Relaxed structures from a DFT study of C on N's site in Si3N4 (P63/m)

They can include metastable forms and reference structures, such as a clean host or a free molecule. Learned potentials proposed many of the starting structures, and made any amorphous part.

A periodic cell (CN95Si72, charge +1), relaxed in HSE06:
168
Lattice="0 -13.1593 0 11.3963 -6.5797 0 -3.7988 6.5797 11.6104" pbc="T T T"
N 8.614 -15.331 0.719
Si 5.389 -14.674 0.728
Si 10.017 -14.318 0.708
N 5.217 -12.946 0.734
N 1.371 -11.192 0.719
N 8.969 -11.205 0.725
Si -0.208 -10.484 0.708
N -0.001 -8.773 0.681
N 4.804 -8.746 0.725
Si 1.584 -8.097 0.708
N 1.408 -6.376 0.719
N 9.016 -6.369 0.725
N 5.172 -4.626 0.734
Si 3.59 -3.911 0.728
N 1.004 -2.168 0.734
N 3.798 -2.194 0.728
Si 2.415 -1.155 0.728
Si 7.392 -10.494 0.753
N 7.597 -8.773 0.847
Si 9.189 -8.09 0.754
Si 6.209 -7.735 0.754
N 10.38 -17.548 2.162
Si 7.81 -15.826 2.174
N 6.227 -15.127 2.175
N 2.388 -13.362 2.175
N 10.002 -13.376 2.162
Si 5.168 -12.004 2.188
Si 9.816 -11.659 2.168
Si 2.201 -11.642 2.174
N 3.793 -10.964 2.177
N 6.582 -10.968 2.216
Si 3.988 -9.252 2.168
N 2.407 -8.555 2.161
N 10.005 -8.555 2.216
N 6.203 -6.797 2.216
Si 1.382 -5.432 2.174
Si 8.986 -5.409 2.168
Si 6.013 -5.055 2.188
N 0 -4.392 2.177
N 2.779 -4.41 2.175
N 7.601 -4.383 2.177
Si 0.212 -2.681 2.188
N 8.615 -15.322 3.626
Si 5.386 -14.693 3.625
Si 10.021 -14.313 3.621
N 5.166 -12.977 3.618
N 1.363 -11.197 3.626
N 8.987 -11.234 3.625
Si -0.214 -10.483 3.621
N -0.001 -8.773 3.618
N 4.77 -8.747 3.626
Si 1.586 -8.103 3.621
N 1.416 -6.381 3.626
N 9.032 -6.339 3.625
N 5.171 -4.567 3.618
Si 3.575 -3.899 3.625
N 1.056 -2.196 3.618
N 3.798 -2.194 3.633
Si 2.432 -1.148 3.625
Si 7.394 -10.577 3.694
Si 9.26 -8.047 3.694
Si 6.136 -7.695 3.694
C 7.597 -8.773 4.262
Si 5.12 -12.069 5.083
Si 2.186 -11.649 5.081
N 6.567 -11.146 5.087
N 3.781 -10.984 5.081
Si 3.981 -9.276 5.071
N 2.412 -8.558 5.081
N -1.394 -6.791 5.081
N 6.056 -6.695 5.088
Si 1.396 -5.441 5.081
Si 8.969 -5.39 5.071
Si -1.556 -5.073 5.071
Si 5.981 -4.981 5.083
N 0.023 -4.392 5.081
N 2.785 -4.409 5.085
N 7.59 -4.363 5.081
Si 0.293 -2.69 5.083
Si 7.811 -2.65 5.081
N 6.222 -1.963 5.085
N -1.23 -1.898 5.087
N 2.386 -0.209 5.085
N -1.021 2.189 5.081
N 7.597 -8.773 5.933
N 8.614 -15.324 6.537
N 5.165 -12.981 6.549
N 1.365 -11.197 6.537
N 8.988 -11.177 6.519
Si 7.382 -10.579 6.463
Si -0.213 -10.483 6.534
N -0.001 -8.773 6.537
N 4.819 -8.776 6.519
Si 1.586 -8.102 6.534
Si 9.268 -8.056 6.463
Si -1.376 -7.735 6.534
Si 6.14 -7.685 6.463
N 1.415 -6.379 6.537
N 8.983 -6.366 6.519
N 5.169 -4.564 6.549
Si 3.572 -3.898 6.544
N 1.06 -2.196 6.549
N 3.798 -2.194 6.542
Si 5.387 -1.537 6.544
Si 2.435 -1.146 6.544
N 6.582 -10.955 7.939
N 6.214 -6.804 7.939
N -1.403 -1.981 7.939
Si 5.168 -12.006 7.974
N 3.796 -10.965 7.98
Si 4.002 -9.256 7.983
N 2.426 -8.548 7.983
N -1.41 -6.784 7.983
Si 1.381 -5.43 7.989
Si -1.585 -5.065 7.983
Si 6.011 -5.053 7.974
N -0.002 -4.389 7.98
N 2.776 -4.405 7.996
N 7.598 -4.386 7.98
Si 0.214 -2.68 7.974
Si 7.809 -2.669 7.989
N 6.224 -1.974 7.997
N 2.394 -0.203 7.997
Si -2.42 1.161 7.983
Si 2.204 1.518 7.989
N -1.019 2.171 7.983
N 7.597 -8.773 9.311
Si 7.393 -10.491 9.408
N -0.001 -8.773 9.431
N 4.814 -8.753 9.426
Si 1.588 -8.098 9.437
Si -1.381 -7.734 9.437
Si 6.211 -7.738 9.408
N 1.411 -6.372 9.442
N -2.426 -4.613 9.426
N 5.168 -4.634 9.428
Si 3.589 -3.911 9.446
N 0.999 -2.159 9.428
Si -2.21 -1.511 9.408
Si 5.389 -1.516 9.446
Si 2.415 -1.154 9.446
N -2.391 0.206 9.425
N 5.227 0.213 9.428
N 1.372 1.963 9.442
Si -0.211 2.671 9.437
N -2.786 4.409 9.442
N 3.798 -2.194 9.464
Si 5.183 -12.001 10.879
N 3.8 -10.967 10.883
N 6.581 -10.973 10.861
Si 4.006 -9.252 10.883
N 2.424 -8.548 10.886
N -1.408 -6.786 10.886
N 6.199 -6.794 10.861
Si 1.381 -5.421 10.893
Si -1.59 -5.064 10.883
Si 6.008 -5.07 10.879
N -0.001 -4.384 10.883
N 2.781 -4.391 10.906
N 7.594 -4.388 10.883
Si 0.202 -2.67 10.879
Si 7.801 -2.672 10.893
N -1.387 -1.973 10.861
N 6.209 -1.975 10.906
N 2.403 -0.214 10.906
Si -2.419 1.155 10.883
Si 2.211 1.513 10.893
N -1.019 2.173 10.886

A periodic cell (CN95Si72, net moment 1 μB), relaxed in HSE06:
168
Lattice="0 -13.1593 0 11.3963 -6.5797 0 -3.7988 6.5797 11.6104" pbc="T T T"
N 8.615 -15.329 0.722
Si 5.387 -14.683 0.723
Si 10.019 -14.315 0.716
N 5.188 -12.963 0.719
N 1.369 -11.193 0.722
N 8.975 -11.191 0.728
Si -0.211 -10.483 0.716
Si 7.386 -10.499 0.739
N -0.001 -8.773 0.703
N 4.813 -8.758 0.728
Si 1.585 -8.099 0.716
Si 9.197 -8.093 0.739
Si 6.207 -7.727 0.739
N 1.41 -6.377 0.722
N 9.001 -6.37 0.728
N 5.172 -4.591 0.719
Si 3.583 -3.905 0.723
N 1.034 -2.184 0.719
N 3.798 -2.193 0.727
Si 2.423 -1.151 0.723
N 7.597 -8.773 0.79
N 10.378 -17.546 2.167
Si 7.81 -15.823 2.176
N 6.225 -15.123 2.176
N 2.386 -13.365 2.176
N 10.005 -13.375 2.167
Si 5.159 -12.022 2.174
Si 9.818 -11.656 2.174
Si 2.199 -11.643 2.176
N 3.79 -10.97 2.175
N 6.578 -11.039 2.17
Si 3.99 -9.255 2.174
N 2.407 -8.557 2.167
N 10.068 -8.522 2.17
N 6.144 -6.758 2.17
Si 1.384 -5.433 2.176
Si 8.982 -5.408 2.174
Si 6.002 -5.037 2.174
N 0.007 -4.391 2.175
N 2.783 -4.41 2.176
N 7.597 -4.377 2.175
Si 0.233 -2.68 2.174
N 8.614 -15.323 3.628
Si 5.387 -14.683 3.629
Si 10.021 -14.312 3.627
N 5.183 -12.964 3.628
N 8.98 -11.258 3.627
N 1.364 -11.196 3.628
Si 7.391 -10.57 3.627
Si -0.214 -10.484 3.627
N -0.001 -8.773 3.626
C 7.597 -8.773 3.628
N 4.752 -8.728 3.627
Si 1.587 -8.102 3.627
Si 9.256 -8.052 3.628
Si 6.143 -7.696 3.628
N 1.415 -6.379 3.628
N 9.058 -6.332 3.627
N 5.174 -4.587 3.628
Si 3.583 -3.904 3.629
N 1.037 -2.188 3.628
N 3.798 -2.193 3.63
Si 2.424 -1.152 3.629
Si 5.159 -12.022 5.083
Si 2.2 -11.643 5.08
N 3.79 -10.97 5.081
N 6.579 -11.039 5.085
Si 3.99 -9.255 5.081
N 2.407 -8.557 5.086
N -1.392 -6.795 5.086
N 6.143 -6.758 5.085
Si 1.384 -5.432 5.08
Si 8.982 -5.408 5.081
Si -1.578 -5.075 5.081
Si 6.002 -5.037 5.083
N 0.007 -4.391 5.081
N 2.783 -4.41 5.082
N 7.597 -4.377 5.081
Si 0.233 -2.68 5.083
Si 7.81 -2.664 5.081
N 6.224 -1.964 5.082
N -1.328 -1.942 5.085
N 2.386 -0.206 5.082
N -1.018 2.193 5.086
N 8.613 -15.328 6.534
N 5.188 -12.963 6.538
N 1.369 -11.194 6.534
N 8.976 -11.189 6.526
Si -0.211 -10.484 6.537
Si 7.386 -10.499 6.516
N -0.001 -8.773 6.545
N 4.814 -8.759 6.526
N 7.597 -8.773 6.465
Si 1.586 -8.099 6.537
Si 9.197 -8.093 6.516
Si -1.377 -7.736 6.537
Si 6.208 -7.727 6.516
N 1.411 -6.376 6.534
N 9 -6.37 6.526
N 5.172 -4.591 6.538
Si 3.583 -3.905 6.536
N 1.034 -2.184 6.538
N 3.798 -2.193 6.536
Si 5.387 -1.524 6.536
Si 2.423 -1.152 6.536
Si 5.175 -12.008 7.981
N 3.798 -10.966 7.983
N 6.579 -10.986 7.973
Si 4.01 -9.253 7.981
N 2.426 -8.549 7.984
N -1.408 -6.783 7.984
N 6.189 -6.785 7.973
Si 1.379 -5.426 7.984
Si -1.59 -5.059 7.981
Si 6.006 -5.058 7.982
N 0 -4.386 7.983
N 2.779 -4.406 7.988
N 7.596 -4.386 7.983
Si 0.213 -2.673 7.982
Si 7.808 -2.672 7.984
N -1.374 -1.968 7.973
N 6.223 -1.969 7.988
N 2.391 -0.205 7.988
Si -2.422 1.153 7.981
Si 2.208 1.519 7.984
N -1.021 2.173 7.984
Si 7.384 -10.488 9.425
N -0.001 -8.773 9.437
N 4.818 -8.753 9.431
N 7.597 -8.773 9.409
Si 1.59 -8.099 9.435
Si -1.38 -7.732 9.435
Si 6.218 -7.731 9.425
N 1.408 -6.375 9.434
N -2.428 -4.609 9.431
N 5.17 -4.612 9.434
Si 3.586 -3.909 9.439
N 1.017 -2.172 9.434
Si -2.208 -1.52 9.425
Si 5.389 -1.519 9.439
Si 2.418 -1.152 9.439
N -2.393 0.203 9.431
N 5.207 0.205 9.434
N 1.371 1.967 9.434
Si -0.213 2.672 9.435
N -2.782 4.408 9.434
N 3.798 -2.193 9.453
Si 5.176 -12.005 10.884
N 3.798 -10.966 10.883
N 6.577 -10.985 10.877
Si 4.01 -9.251 10.882
N 2.427 -8.548 10.884
N -1.41 -6.783 10.884
N 6.191 -6.784 10.877
Si 1.376 -5.428 10.886
Si -1.592 -5.06 10.882
Si 6.007 -5.061 10.884
N -0.002 -4.386 10.883
N 2.78 -4.405 10.892
N 7.597 -4.387 10.883
Si 0.21 -2.673 10.884
Si 7.81 -2.673 10.886
N -1.375 -1.97 10.877
N 6.222 -1.969 10.892
N 2.391 -0.206 10.892
Si -2.421 1.152 10.882
Si 2.208 1.521 10.886
N -1.02 2.171 10.884

A periodic cell (CN95Si72, charge -1), relaxed in HSE06:
168
Lattice="0 -13.1593 0 11.3963 -6.5797 0 -3.7988 6.5797 11.6104" pbc="T T T"
N 8.619 -15.334 0.727
Si 5.391 -14.678 0.726
Si 10.021 -14.315 0.732
N 5.202 -12.955 0.725
N 1.371 -11.193 0.724
N 8.969 -11.198 0.739
Si -0.213 -10.49 0.728
Si 7.386 -10.492 0.725
N 0.003 -8.777 0.735
N 4.819 -8.752 0.725
N 7.6 -8.778 0.72
Si 1.592 -8.1 0.73
Si 9.189 -8.103 0.723
Si 6.224 -7.735 0.72
N 1.412 -6.377 0.728
N 9.005 -6.379 0.725
N 5.17 -4.614 0.716
Si 3.587 -3.909 0.725
N 1.02 -2.173 0.727
N 3.801 -2.193 0.723
Si 2.422 -1.154 0.727
N 10.377 -17.568 2.178
Si 7.81 -15.836 2.179
N 6.229 -15.123 2.175
N 2.39 -13.362 2.177
N 9.994 -13.366 2.182
Si 5.174 -12.007 2.177
Si 2.209 -11.638 2.175
Si 9.807 -11.643 2.185
N 3.798 -10.963 2.172
N 6.575 -10.99 2.176
Si 4.014 -9.249 2.178
N 10.024 -8.556 2.173
N 2.429 -8.546 2.181
N 6.202 -6.79 2.167
Si 1.382 -5.425 2.179
Si 8.974 -5.431 2.178
Si 6.003 -5.066 2.169
N 0 -4.387 2.184
N 2.777 -4.401 2.172
N 7.597 -4.39 2.162
Si 0.214 -2.673 2.178
N 8.618 -15.332 3.626
Si 5.391 -14.677 3.63
Si 10.016 -14.314 3.632
N 5.197 -12.952 3.626
N 1.377 -11.177 3.622
N 8.962 -11.203 3.632
Si -0.211 -10.485 3.629
Si 7.382 -10.494 3.628
N 0.001 -8.772 3.632
N 4.822 -8.751 3.625
N 7.604 -8.786 3.613
Si 1.591 -8.096 3.632
Si 9.189 -8.106 3.625
Si 6.233 -7.735 3.624
N 1.403 -6.374 3.629
N 9.02 -6.383 3.623
N 5.165 -4.623 3.598
Si 3.588 -3.91 3.635
N 1.01 -2.163 3.628
N 3.8 -2.189 3.624
Si 2.419 -1.152 3.631
N 7.621 -4.389 5.037
Si 5.174 -12.015 5.086
Si 2.21 -11.626 5.076
N 3.802 -10.96 5.079
N 6.573 -10.987 5.08
Si 4.019 -9.243 5.082
N 2.43 -8.543 5.081
N -1.412 -6.788 5.084
N 6.236 -6.795 5.058
Si 1.37 -5.414 5.077
Si 8.979 -5.428 5.075
Si -1.603 -5.065 5.086
Si 5.999 -5.053 5.083
N -0.02 -4.387 5.083
N 2.719 -4.354 5.059
Si 0.207 -2.674 5.08
Si 7.805 -2.683 5.078
N -1.38 -1.975 5.078
N 6.237 -1.944 5.072
N 2.37 -0.188 5.072
N -1.005 2.166 5.08
N 8.618 -15.343 6.532
N 5.2 -12.968 6.531
N 1.381 -11.175 6.529
N 8.954 -11.199 6.534
Si -0.208 -10.485 6.531
Si 7.377 -10.482 6.532
N 0.003 -8.769 6.532
N 7.596 -8.773 6.532
N 4.823 -8.74 6.531
Si 1.593 -8.087 6.532
Si 9.184 -8.099 6.532
Si -1.384 -7.739 6.533
Si 6.226 -7.706 6.531
N 1.403 -6.365 6.532
N 9.018 -6.374 6.532
C 5.165 -4.573 6.532
Si 3.569 -3.895 6.531
N 0.994 -2.153 6.531
N 3.753 -2.157 6.53
Si 5.368 -1.561 6.531
Si 2.395 -1.13 6.53
Si 5.174 -12.015 7.976
N 3.802 -10.96 7.981
N 6.573 -10.988 7.984
Si 4.019 -9.244 7.981
N 2.43 -8.542 7.983
N -1.412 -6.787 7.983
N 6.237 -6.795 8.005
Si 1.369 -5.414 7.986
Si -1.603 -5.065 7.982
Si 5.999 -5.054 7.981
N -0.02 -4.386 7.982
N 2.719 -4.355 8.003
N 7.621 -4.389 8.028
Si 0.207 -2.674 7.983
Si 7.805 -2.683 7.985
N -1.38 -1.975 7.985
N 6.237 -1.945 7.989
N 2.37 -0.188 7.987
Si -2.416 1.152 7.988
Si 2.21 1.533 7.982
N -1.005 2.167 7.982
Si 7.381 -10.494 9.436
N 0.001 -8.77 9.434
N 4.822 -8.752 9.437
Si 1.591 -8.095 9.433
Si -1.381 -7.733 9.435
Si 6.232 -7.735 9.439
N 1.401 -6.374 9.434
N -2.434 -4.623 9.436
Si 3.589 -3.911 9.427
N 1.01 -2.163 9.434
N 3.8 -2.19 9.435
Si -2.207 -1.525 9.438
Si 5.391 -1.519 9.431
Si 2.42 -1.152 9.427
N -2.376 0.197 9.44
N 5.199 0.206 9.436
N 1.377 1.982 9.434
Si -0.211 2.675 9.433
N -2.778 4.408 9.438
N 7.604 -8.786 9.452
N 5.166 -4.624 9.466
Si 5.173 -12.009 10.885
N 3.798 -10.964 10.883
N 6.576 -10.991 10.889
Si 4.013 -9.25 10.885
N 2.429 -8.543 10.884
N -1.406 -6.784 10.887
N 6.202 -6.791 10.896
Si 1.38 -5.424 10.884
Si -1.591 -5.062 10.884
Si 6.004 -5.067 10.895
N -0.001 -4.386 10.884
N 2.776 -4.404 10.889
N 7.598 -4.39 10.903
Si 0.213 -2.672 10.885
Si 7.811 -2.676 10.885
N -1.373 -1.976 10.891
N 6.229 -1.967 10.885
N 2.392 -0.204 10.88
Si -2.42 1.151 10.886
Si 2.209 1.52 10.881
N -1.019 2.175 10.883

A periodic cell (CN95Si72, charge +1), relaxed in DD-r2SCAN (24.8% exact exchange):
168
Lattice="0 -13.1054 0 11.3496 -6.5527 0 -3.7832 6.5527 11.5686" pbc="T T T"
N 8.578 -15.269 0.717
Si 5.366 -14.612 0.725
Si 9.975 -14.262 0.706
N 5.195 -12.891 0.731
N 8.935 -11.159 0.722
N 1.367 -11.147 0.717
Si -0.204 -10.441 0.706
N -0.001 -8.737 0.679
N 4.783 -8.712 0.722
Si 1.577 -8.061 0.706
N 1.402 -6.347 0.717
N 8.979 -6.34 0.722
N 5.154 -4.607 0.731
Si 3.578 -3.895 0.725
N 0.999 -2.16 0.731
N 3.782 -2.184 0.725
Si 2.404 -1.152 0.725
Si 7.364 -10.451 0.751
N 7.566 -8.737 0.842
Si 9.151 -8.054 0.751
Si 6.182 -7.705 0.751
N 10.34 -17.474 2.154
Si 7.776 -15.76 2.166
N 6.2 -15.064 2.167
N 2.379 -13.309 2.167
N 9.962 -13.323 2.154
Si 5.148 -11.953 2.179
Si 2.193 -11.596 2.166
Si 9.777 -11.613 2.16
N 3.777 -10.919 2.169
N 6.557 -10.924 2.208
Si 3.969 -9.214 2.16
N 2.396 -8.519 2.154
N 9.964 -8.518 2.208
N 6.177 -6.77 2.208
Si 1.379 -5.407 2.166
Si 8.951 -5.384 2.16
Si 5.989 -5.035 2.18
N 0.001 -4.374 2.169
N 2.77 -4.391 2.167
N 7.57 -4.364 2.169
Si 0.21 -2.67 2.18
N 8.578 -15.26 3.613
Si 5.364 -14.63 3.612
Si 9.979 -14.256 3.608
N 5.145 -12.921 3.605
N 1.359 -11.152 3.613
N 8.953 -11.19 3.613
Si -0.21 -10.44 3.608
N -0.001 -8.737 3.606
N 4.748 -8.712 3.613
Si 1.579 -8.067 3.608
N 1.411 -6.352 3.613
N 8.996 -6.309 3.613
N 5.153 -4.549 3.605
Si 3.564 -3.884 3.612
N 1.05 -2.188 3.605
N 3.782 -2.184 3.62
Si 2.42 -1.145 3.612
Si 7.366 -10.538 3.68
Si 9.225 -8.01 3.68
Si 6.106 -7.663 3.68
C 7.566 -8.737 4.233
Si 5.102 -12.016 5.065
Si 2.178 -11.604 5.063
N 6.543 -11.099 5.07
N 3.766 -10.939 5.063
Si 3.962 -9.238 5.054
N 2.4 -8.522 5.063
N -1.387 -6.765 5.063
N 6.032 -6.671 5.07
Si 1.393 -5.416 5.063
Si 8.934 -5.365 5.054
Si -1.548 -5.055 5.054
Si 5.958 -4.964 5.065
N 0.023 -4.374 5.063
N 2.777 -4.39 5.066
N 7.558 -4.345 5.063
Si 0.288 -2.678 5.065
Si 7.776 -2.638 5.063
N 6.195 -1.952 5.066
N -1.227 -1.889 5.07
N 2.376 -0.211 5.066
N -1.015 2.182 5.062
N 7.566 -8.737 5.924
Si 7.355 -10.535 6.441
Si 9.228 -8.02 6.441
Si 6.113 -7.656 6.441
N 8.577 -15.262 6.513
N 5.144 -12.924 6.526
N 1.362 -11.151 6.513
N 8.954 -11.132 6.495
Si -0.209 -10.44 6.51
N -0.001 -8.737 6.513
N 4.797 -8.742 6.496
Si 1.579 -8.066 6.51
Si -1.372 -7.705 6.511
N 1.409 -6.35 6.513
N 8.946 -6.337 6.495
N 5.15 -4.547 6.526
Si 3.561 -3.882 6.521
N 1.053 -2.188 6.526
N 3.782 -2.184 6.518
Si 5.364 -1.527 6.521
Si 2.423 -1.144 6.521
Si 5.149 -11.955 7.945
N 6.558 -10.909 7.91
N 6.189 -6.778 7.91
Si 5.987 -5.035 7.945
Si 0.211 -2.668 7.945
N -1.399 -1.971 7.91
N 3.781 -10.92 7.952
Si 3.983 -9.217 7.954
N 2.414 -8.512 7.954
N -1.403 -6.758 7.954
Si 1.377 -5.405 7.96
Si -1.577 -5.047 7.954
N -0.001 -4.37 7.952
N 2.767 -4.385 7.968
N 7.568 -4.368 7.952
Si 7.775 -2.657 7.96
N 6.196 -1.964 7.968
N 2.385 -0.204 7.968
Si -2.409 1.158 7.954
Si 2.196 1.509 7.96
N -1.013 2.164 7.954
N 7.566 -8.737 9.281
Si 7.365 -10.448 9.374
N -0.001 -8.737 9.398
N 4.793 -8.718 9.392
Si 1.581 -8.062 9.403
Si -1.377 -7.705 9.403
Si 6.184 -7.708 9.374
N 1.405 -6.344 9.408
N -2.414 -4.595 9.392
N 5.149 -4.616 9.394
Si 3.577 -3.895 9.412
N 0.994 -2.152 9.394
N 3.782 -2.184 9.43
Si -2.202 -1.502 9.374
Si 5.367 -1.507 9.412
Si 2.404 -1.151 9.412
N -2.381 0.207 9.391
N 5.205 0.215 9.394
N 1.369 1.954 9.408
Si -0.207 2.66 9.403
N -2.776 4.39 9.408
Si 5.164 -11.949 10.84
N 3.785 -10.922 10.844
N 6.557 -10.926 10.822
Si 3.987 -9.213 10.844
N 2.412 -8.512 10.847
N -1.402 -6.76 10.847
N 6.174 -6.768 10.822
Si 5.985 -5.051 10.84
Si -1.582 -5.045 10.844
N -0.001 -4.366 10.844
N 7.564 -4.37 10.844
Si 0.199 -2.658 10.84
N -1.383 -1.964 10.822
Si -2.407 1.153 10.844
N -1.012 2.166 10.847
Si 1.377 -5.396 10.853
N 2.772 -4.372 10.866
Si 7.767 -2.661 10.853
N 6.182 -1.966 10.867
N 2.394 -0.215 10.867
Si 2.203 1.505 10.853

A periodic cell (CN95Si72, net moment 1 μB), relaxed in DD-r2SCAN (24.8% exact exchange):
168
Lattice="0 -13.1054 0 11.3496 -6.5527 0 -3.7832 6.5527 11.5686" pbc="T T T"
N 8.578 -15.267 0.72
Si 5.365 -14.62 0.722
Si 9.977 -14.259 0.714
N 5.166 -12.907 0.717
N 1.366 -11.148 0.72
N 8.941 -11.146 0.726
Si 7.359 -10.456 0.736
Si -0.207 -10.441 0.714
N -0.001 -8.737 0.702
N 4.792 -8.724 0.726
Si 1.578 -8.064 0.714
Si 9.158 -8.057 0.736
Si 6.181 -7.698 0.736
N 1.404 -6.348 0.72
N 8.964 -6.341 0.726
N 5.154 -4.574 0.717
Si 3.572 -3.889 0.722
N 1.027 -2.177 0.717
N 3.782 -2.184 0.725
Si 2.411 -1.149 0.722
N 7.566 -8.737 0.785
N 10.338 -17.473 2.16
Si 7.775 -15.758 2.169
N 6.198 -15.06 2.169
N 2.376 -13.313 2.169
N 9.964 -13.323 2.16
Si 5.14 -11.97 2.166
Si 2.191 -11.598 2.169
Si 9.779 -11.61 2.166
N 6.554 -10.992 2.162
N 3.774 -10.925 2.168
Si 3.971 -9.217 2.166
N 2.395 -8.521 2.16
N 10.024 -8.486 2.162
N 6.119 -6.733 2.162
Si 1.381 -5.408 2.169
Si 8.948 -5.384 2.166
Si 5.979 -5.019 2.166
N 0.007 -4.374 2.168
N 2.774 -4.391 2.169
N 7.566 -4.359 2.168
Si 0.229 -2.669 2.166
N 8.577 -15.262 3.616
Si 5.364 -14.62 3.617
Si 9.978 -14.256 3.615
N 5.162 -12.908 3.616
N 1.361 -11.152 3.616
N 8.945 -11.214 3.615
Si 7.364 -10.53 3.615
Si -0.211 -10.441 3.614
N -0.001 -8.737 3.613
N 4.731 -8.693 3.615
C 7.566 -8.737 3.615
Si 1.58 -8.067 3.614
Si 9.219 -8.016 3.615
Si 6.114 -7.666 3.615
N 1.409 -6.35 3.616
N 9.021 -6.304 3.615
N 5.155 -4.57 3.616
Si 3.572 -3.889 3.617
N 1.03 -2.18 3.616
N 3.783 -2.184 3.618
Si 2.412 -1.15 3.617
Si 5.14 -11.971 5.066
Si 2.192 -11.598 5.063
N 6.554 -10.992 5.068
N 3.774 -10.925 5.063
Si 3.971 -9.217 5.063
N 2.396 -8.521 5.068
N -1.386 -6.77 5.068
N 6.119 -6.733 5.068
Si 1.381 -5.408 5.063
Si 8.947 -5.384 5.063
Si -1.571 -5.057 5.063
Si 5.978 -5.019 5.066
N 0.007 -4.373 5.063
N 2.774 -4.39 5.065
N 7.566 -4.359 5.063
Si 0.229 -2.668 5.066
Si 7.775 -2.652 5.063
N 6.197 -1.955 5.065
N -1.325 -1.933 5.068
N 2.377 -0.208 5.065
N -1.012 2.185 5.068
N 7.566 -8.737 6.445
N 8.576 -15.267 6.511
N 5.167 -12.908 6.515
N 1.366 -11.15 6.511
N 8.941 -11.145 6.503
Si 7.359 -10.456 6.494
Si -0.207 -10.441 6.514
N -0.001 -8.737 6.522
N 4.793 -8.724 6.503
Si 1.578 -8.064 6.514
Si 9.158 -8.057 6.494
Si -1.373 -7.706 6.514
Si 6.181 -7.698 6.494
N 1.405 -6.347 6.511
N 8.963 -6.342 6.503
N 5.153 -4.574 6.515
Si 3.572 -3.889 6.513
N 1.027 -2.177 6.515
N 3.782 -2.184 6.513
Si 5.364 -1.514 6.513
Si 2.412 -1.149 6.513
N 6.554 -10.94 7.945
N 6.164 -6.76 7.945
N -1.371 -1.959 7.945
Si 5.156 -11.957 7.954
N 3.782 -10.922 7.955
Si 3.991 -9.215 7.953
N 2.414 -8.513 7.956
N -1.402 -6.757 7.956
Si 1.375 -5.402 7.956
Si -1.583 -5.041 7.953
Si 5.983 -5.04 7.954
N 0 -4.369 7.955
N 2.77 -4.387 7.959
N 7.565 -4.368 7.955
Si 0.209 -2.662 7.954
Si 7.773 -2.66 7.956
N 6.196 -1.96 7.959
N 2.382 -0.207 7.959
Si -2.41 1.151 7.953
Si 2.2 1.51 7.956
N -1.014 2.165 7.956
Si 7.357 -10.445 9.392
N -0.001 -8.737 9.404
N 4.796 -8.719 9.398
N 7.566 -8.737 9.377
Si 1.583 -8.063 9.401
Si -1.376 -7.703 9.401
Si 6.191 -7.702 9.392
N 1.402 -6.347 9.401
N -2.415 -4.592 9.397
N 5.151 -4.595 9.401
Si 3.575 -3.893 9.406
N 1.011 -2.165 9.401
N 3.783 -2.184 9.418
Si -2.2 -1.511 9.392
Si 5.366 -1.51 9.406
Si 2.407 -1.15 9.406
N -2.383 0.205 9.397
N 5.185 0.206 9.401
N 1.368 1.958 9.401
Si -0.209 2.66 9.401
N -2.773 4.388 9.401
Si 5.157 -11.954 10.845
N 3.783 -10.921 10.844
N 6.553 -10.939 10.839
Si 3.991 -9.213 10.844
N 2.415 -8.512 10.845
N -1.404 -6.757 10.845
N 6.166 -6.759 10.839
Si 1.372 -5.403 10.847
Si -1.584 -5.042 10.844
Si 5.984 -5.043 10.845
N -0.001 -4.368 10.844
N 7.566 -4.369 10.844
Si 0.206 -2.662 10.845
Si 7.775 -2.662 10.847
N -1.371 -1.961 10.839
Si -2.409 1.149 10.844
Si 2.2 1.512 10.847
N -1.014 2.163 10.845
N 2.771 -4.386 10.853
N 6.195 -1.959 10.853
N 2.382 -0.207 10.853
